Relaxed crystal structures

Be2(BO3)Cl (R-3c), relaxed in r2SCAN:
{"group": "R-3c", "cell": {"a": 4.433, "c": 31.102}, "sites": [["Be", "12c", 0, 0, 0.0684], ["B", "6a", 0, 0, 0.25], ["O", "18e", 0.3092, 0, 0.25], ["Cl", "6b", 0, 0, 0]]}

BeB2O4 (Cmc21), relaxed in r2SCAN:
{"group": "Cmc2_1", "cell": {"a": 4.978, "b": 9.231, "c": 4.194}, "sites": [["Be", "4a", 0, 0.8313, 0], ["B", "8b", 0.2514, 0.0774, 0.0021], ["O", "4a", 0, 0.3417, 0.4143], ["O", "4a", 0, 0.8472, 0.3893], ["O", "8b", 0.2432, 0.067, 0.3523]]}
